Relaxed crystal structures

ThSn2O4 (I4/mmm), relaxed in r2SCAN+rVV10:
{"group": "I4/mmm", "cell": {"a": 3.909, "c": 14.986}, "sites": [["Th", "2a", 0, 0, 0], ["Sn", "4e", 0, 0, 0.3327], ["O", "8g", 0, 0.5, 0.0939]]}

ThSn2O4 (I4/mmm), relaxed in r2SCAN+rVV10:
{"group": "I4/mmm", "cell": {"a": 3.893, "c": 45.01}, "sites": [["Th", "2a", 0, 0, 0], ["Th", "4e", 0, 0, 0.4373], ["Sn", "4e", 0, 0, 0.1185], ["Sn", "4e", 0, 0, 0.3266], ["Sn", "4e", 0, 0, 0.2228], ["O", "8g", 0, 0.5, 0.0313], ["O", "8g", 0, 0.5, 0.094], ["O", "8g", 0, 0.5, 0.1981]]}

ZrSn2O4 (P21/c), relaxed in r2SCAN+rVV10:
{"group": "P2_1/c", "cell": {"a": 14.832, "b": 5.272, "c": 5.331, "beta": 93.12}, "sites": [["Zr", "4e", 0.0942, 0.0361, 0.1804], ["Sn", "4e", 0.2492, 0.9755, 0.7105], ["Sn", "4e", 0.4215, 0.0102, 0.238], ["O", "4e", 0.0225, 0.3301, 0.3383], ["O", "4e", 0.1584, 0.7503, 0.4336], ["O", "4e", 0.1854, 0.2433, 0.4597], ["O", "4e", 0.5065, 0.2501, 0.5011]]}

ZrSn2O4 (P21/c), relaxed in r2SCAN+rVV10:
{"group": "P2_1/c", "cell": {"a": 15.641, "b": 5.288, "c": 5.361, "beta": 95.21}, "sites": [["Zr", "4e", 0.0718, 0.9607, 0.7768], ["Sn", "4e", 0.2481, 0.0348, 0.1632], ["Sn", "4e", 0.4255, 0.0047, 0.73], ["O", "4e", 0.0181, 0.2415, 0.5229], ["O", "4e", 0.134, 0.6626, 0.635], ["O", "4e", 0.1897, 0.3448, 0.3151], ["O", "4e", 0.5038, 0.2496, 0.5012]]}

K2Sn2O3 (I213), relaxed in r2SCAN:
{"group": "I2_13", "cell": {"a": 8.362}, "sites": [["K", "8a", 0.2406, 0.2406, 0.2406], ["Sn", "8a", 0.0051, 0.0051, 0.0051], ["O", "12b", 0.9832, 0, 0.25]]}

HfSn2O4 (P21/c), relaxed in r2SCAN+rVV10:
{"group": "P2_1/c", "cell": {"a": 14.835, "b": 5.24, "c": 5.312, "beta": 93.12}, "sites": [["Hf", "4e", 0.0933, 0.0367, 0.1788], ["Sn", "4e", 0.2479, 0.9743, 0.7098], ["Sn", "4e", 0.4211, 0.0118, 0.2379], ["O", "4e", 0.0223, 0.3283, 0.3401], ["O", "4e", 0.1557, 0.7509, 0.4327], ["O", "4e", 0.1842, 0.2435, 0.4588], ["O", "4e", 0.5075, 0.2501, 0.5012]]}

SmSn2O3Cl (P4/nmm), relaxed in r2SCAN+rVV10:
{"group": "P4/nmm", "origin": 1, "cell": {"a": 3.867, "c": 16.293}, "sites": [["Sm", "2c", 0, 0.5, 0.1384], ["Cl", "2c", 0, 0.5, 0.9441], ["Sn", "2c", 0, 0.5, 0.7192], ["Sn", "2c", 0, 0.5, 0.4312], ["O", "4f", 0, 0, 0.2127], ["O", "2b", 0, 0, 0.5]]}

YSn2O3Cl (P4/nmm), relaxed in r2SCAN:
{"group": "P4/nmm", "origin": 1, "cell": {"a": 3.841, "c": 16.624}, "sites": [["Y", "2c", 0, 0.5, 0.1381], ["Cl", "2c", 0, 0.5, 0.9444], ["Sn", "2c", 0, 0.5, 0.7257], ["Sn", "2c", 0, 0.5, 0.4316], ["O", "4f", 0, 0, 0.2067], ["O", "2b", 0, 0, 0.5]]}

YSn2O3Cl (P4/nmm), relaxed in r2SCAN+rVV10:
{"group": "P4/nmm", "origin": 1, "cell": {"a": 3.83, "c": 16.205}, "sites": [["Y", "2c", 0, 0.5, 0.1385], ["Cl", "2c", 0, 0.5, 0.9448], ["Sn", "2c", 0, 0.5, 0.7218], ["Sn", "2c", 0, 0.5, 0.43], ["O", "4f", 0, 0, 0.2089], ["O", "2b", 0, 0, 0.5]]}

YSn2O3Cl (P4/nmm), relaxed in r2SCAN+rVV10:
{"group": "P4/nmm", "origin": 1, "cell": {"a": 3.819, "c": 16.59}, "sites": [["Y", "2c", 0, 0.5, 0.0684], ["Cl", "2c", 0, 0.5, 0.847], ["Sn", "2c", 0, 0.5, 0.2885], ["Sn", "2c", 0, 0.5, 0.5745], ["O", "4f", 0, 0, 0.3569], ["O", "2a", 0, 0, 0]]}
